Relaxed surfaces of AgFe2F7 (P-1)

Miller indices refer to the conventional cell with roughly a = 7.3 Å, b = 7.5 Å, c = 7.9 Å, alpha = 56.9°, beta = 90.3°, gamma = 60.8°. A slab's termination, or an adsorbate's site, needn't be the most stable one. Unless it was free, the lattice is the bulk crystal's, which may come from another functional.

A (10-1) slab (8 Ag, 56 F and 16 Fe atoms), relaxed in r2SCAN with the first 32 atoms held:
80
Lattice="7.4688 0 0 0.5837 14.5652 0 0 0 25.2049" pbc="T T F"
F 4.076 5.289 10.403
F 4.368 12.571 10.403
F 2.031 0.044 10.529
F 2.323 7.327 10.529
F 6.037 7.145 10.805
F 6.329 14.427 10.805
F 3.531 2.28 11.048
F 3.822 9.562 11.048
F 0.744 2.434 11.254
F 1.036 9.717 11.254
F 6.473 4.504 11.536
F 6.765 11.787 11.536
F 1.752 4.911 11.712
F 2.043 12.194 11.712
Fe 0.439 3.772 12.602
Ag 4.173 3.772 12.602
Fe 0.731 11.054 12.602
Ag 4.465 11.054 12.602
F 6.595 2.633 13.493
F 6.887 9.915 13.493
F 1.873 3.039 13.669
F 2.165 10.322 13.669
F 7.603 5.11 13.951
F 7.895 12.392 13.951
F 4.816 5.264 14.157
F 5.108 12.546 14.157
F 2.309 0.399 14.4
F 2.601 7.681 14.4
F 6.024 0.217 14.676
F 6.316 7.499 14.676
F 4.271 2.255 14.802
F 4.562 9.537 14.802
Ag 0.429 6.994 7.451
Fe 4.32 14.437 7.864
F 2.895 13.286 8.021
F 2.464 6.12 8.085
F 5.787 6.502 8.235
F 5.944 13.652 8.151
F 3.383 1.574 8.401
F 3.709 8.76 8.619
F 0.603 1.479 8.827
F 0.768 8.829 8.849
F 5.827 3.819 9.05
F 6.114 11.103 9.068
F 2.169 3.712 9.262
F 2.394 11.024 9.281
F 0.656 13.002 9.47
F 0.369 5.592 9.565
Ag 5.922 9.011 9.709
Fe 5.926 5.533 9.835
Fe 2.264 5.557 9.834
Fe 2.389 9.127 9.84
Fe 2.03 1.934 9.907
Fe 6.293 12.75 9.937
Fe 2.48 12.78 9.935
Ag 5.923 1.875 9.972
Ag 2.716 12.951 15.233
Fe 6.159 2.046 15.27
Fe 2.346 2.076 15.268
Fe 6.608 12.892 15.298
Fe 6.25 5.699 15.365
Fe 2.713 9.293 15.37
Fe 6.374 9.269 15.37
Ag 2.717 5.815 15.496
F 0.801 9.234 15.64
F 0.513 1.824 15.735
F 6.245 3.802 15.924
F 6.47 11.114 15.943
F 2.525 3.723 16.137
F 2.812 11.007 16.155
F 0.402 5.997 16.356
F 0.567 13.347 16.378
F 4.93 6.066 16.586
F 5.255 13.252 16.804
F 2.851 8.324 16.97
F 2.695 1.174 17.054
F 6.175 8.706 17.12
F 5.744 1.54 17.184
Fe 4.319 0.389 17.341
Ag 0.741 7.832 17.754

A (10-1) slab with CO added as an adsorbate (8 Ag, 1 C, 56 F, 16 Fe and 1 O atoms), relaxed in r2SCAN with the first 52 atoms held:
82
Lattice="7.4688 0 0 0.5837 14.5652 0 0 0 25.2049" pbc="T T F"
Ag 0.429 6.994 6.201
Fe 4.32 14.437 6.614
F 2.464 6.12 6.835
F 2.895 13.286 6.771
F 5.944 13.652 6.901
F 5.787 6.502 6.985
F 3.383 1.574 7.151
F 3.709 8.76 7.369
F 0.603 1.479 7.577
F 0.768 8.829 7.599
F 5.827 3.819 7.8
F 6.114 11.103 7.818
F 2.169 3.712 8.012
F 2.394 11.024 8.031
F 0.656 13.002 8.22
F 0.369 5.592 8.315
Ag 5.922 9.011 8.459
Fe 5.926 5.533 8.585
Fe 2.264 5.557 8.584
Fe 2.389 9.127 8.59
Fe 2.03 1.934 8.657
Ag 5.923 1.875 8.722
Fe 6.293 12.75 8.687
Fe 2.48 12.78 8.685
F 4.076 5.289 9.153
F 4.368 12.571 9.153
F 2.031 0.044 9.279
F 2.323 7.327 9.279
F 6.037 7.145 9.555
F 6.329 14.427 9.555
F 3.531 2.28 9.798
F 3.822 9.562 9.798
F 0.744 2.434 10.004
F 1.036 9.717 10.004
F 6.473 4.504 10.286
F 6.765 11.787 10.286
F 1.752 4.911 10.462
F 2.043 12.194 10.462
Fe 0.439 3.772 11.352
Ag 4.173 3.772 11.352
Fe 0.731 11.054 11.352
Ag 4.465 11.054 11.352
F 6.595 2.633 12.243
F 6.887 9.915 12.243
F 1.873 3.039 12.419
F 2.165 10.322 12.419
F 7.603 5.11 12.701
F 7.895 12.392 12.701
F 4.816 5.264 12.907
F 5.108 12.546 12.907
F 2.309 0.399 13.15
F 2.601 7.681 13.15
F 6.344 7.492 13.278
F 4.546 9.544 13.529
F 4.253 2.386 13.593
Fe 2.331 2.053 14.042
Ag 2.718 12.966 14.02
F 5.544 0.253 14.054
Fe 6.117 2.174 14.084
Fe 6.25 5.756 14.083
Fe 6.361 9.211 14.071
Fe 2.7 9.29 14.115
Fe 6.565 12.787 14.09
Ag 2.685 5.79 14.245
F 0.451 1.721 14.439
F 0.786 9.203 14.373
F 6.333 3.894 14.715
F 6.471 11.035 14.723
F 2.376 3.692 14.932
F 2.778 11.001 14.912
F 0.382 6.085 15.087
F 7.959 13.344 15.154
F 4.919 6.116 15.294
F 5.191 13.064 15.638
F 2.912 1.073 15.657
F 2.854 8.356 15.737
F 6.155 8.612 15.806
Fe 4.611 0.296 16.049
F 5.681 1.818 16.045
Ag 0.757 7.875 16.519
C 4.328 0.03 18.132
O 4.832 14.433 19.24

A (10-1) slab (8 Ag, 56 F and 16 Fe atoms), relaxed in r2SCAN with the first 52 atoms held:
80
Lattice="7.4688 0 0 0.5837 14.5652 0 0 0 25.2049" pbc="T T F"
Ag 0.429 6.994 6.201
Fe 4.32 14.437 6.614
F 2.464 6.12 6.835
F 2.895 13.286 6.771
F 5.944 13.652 6.901
F 5.787 6.502 6.985
F 3.383 1.574 7.151
F 3.709 8.76 7.369
F 0.603 1.479 7.577
F 0.768 8.829 7.599
F 5.827 3.819 7.8
F 6.114 11.103 7.818
F 2.169 3.712 8.012
F 2.394 11.024 8.031
F 0.656 13.002 8.22
F 0.369 5.592 8.315
Ag 5.922 9.011 8.459
Fe 5.926 5.533 8.585
Fe 2.264 5.557 8.584
Fe 2.389 9.127 8.59
Fe 2.03 1.934 8.657
Ag 5.923 1.875 8.722
Fe 6.293 12.75 8.687
Fe 2.48 12.78 8.685
F 4.076 5.289 9.153
F 4.368 12.571 9.153
F 2.031 0.044 9.279
F 2.323 7.327 9.279
F 6.037 7.145 9.555
F 6.329 14.427 9.555
F 3.531 2.28 9.798
F 3.822 9.562 9.798
F 0.744 2.434 10.004
F 1.036 9.717 10.004
F 6.473 4.504 10.286
F 6.765 11.787 10.286
F 1.752 4.911 10.462
F 2.043 12.194 10.462
Fe 0.439 3.772 11.352
Ag 4.173 3.772 11.352
Fe 0.731 11.054 11.352
Ag 4.465 11.054 11.352
F 6.595 2.633 12.243
F 6.887 9.915 12.243
F 1.873 3.039 12.419
F 2.165 10.322 12.419
F 7.603 5.11 12.701
F 7.895 12.392 12.701
F 4.816 5.264 12.907
F 5.108 12.546 12.907
F 2.309 0.399 13.15
F 2.601 7.681 13.15
F 6.335 7.487 13.244
F 4.545 9.54 13.529
F 4.219 2.357 13.676
F 5.537 0.237 13.967
Fe 2.261 2.065 14.039
Ag 2.7 12.949 14
Fe 6.107 2.214 14.078
Fe 6.245 5.772 14.08
Fe 6.357 9.19 14.066
Fe 2.697 9.283 14.119
Fe 6.575 12.735 14.089
Ag 2.682 5.808 14.292
F 0.408 1.687 14.439
F 0.779 9.2 14.372
F 6.344 3.905 14.738
F 6.453 11.009 14.749
F 2.311 3.684 14.942
F 2.778 10.995 14.913
F 0.367 6.108 15.085
F 7.945 13.353 15.129
F 4.907 6.113 15.288
Fe 4.476 0.318 15.697
F 2.78 1.063 15.706
F 2.844 8.339 15.736
F 5.196 13.074 15.675
F 6.147 8.571 15.788
F 5.6 1.756 16.009
Ag 0.752 7.884 16.553
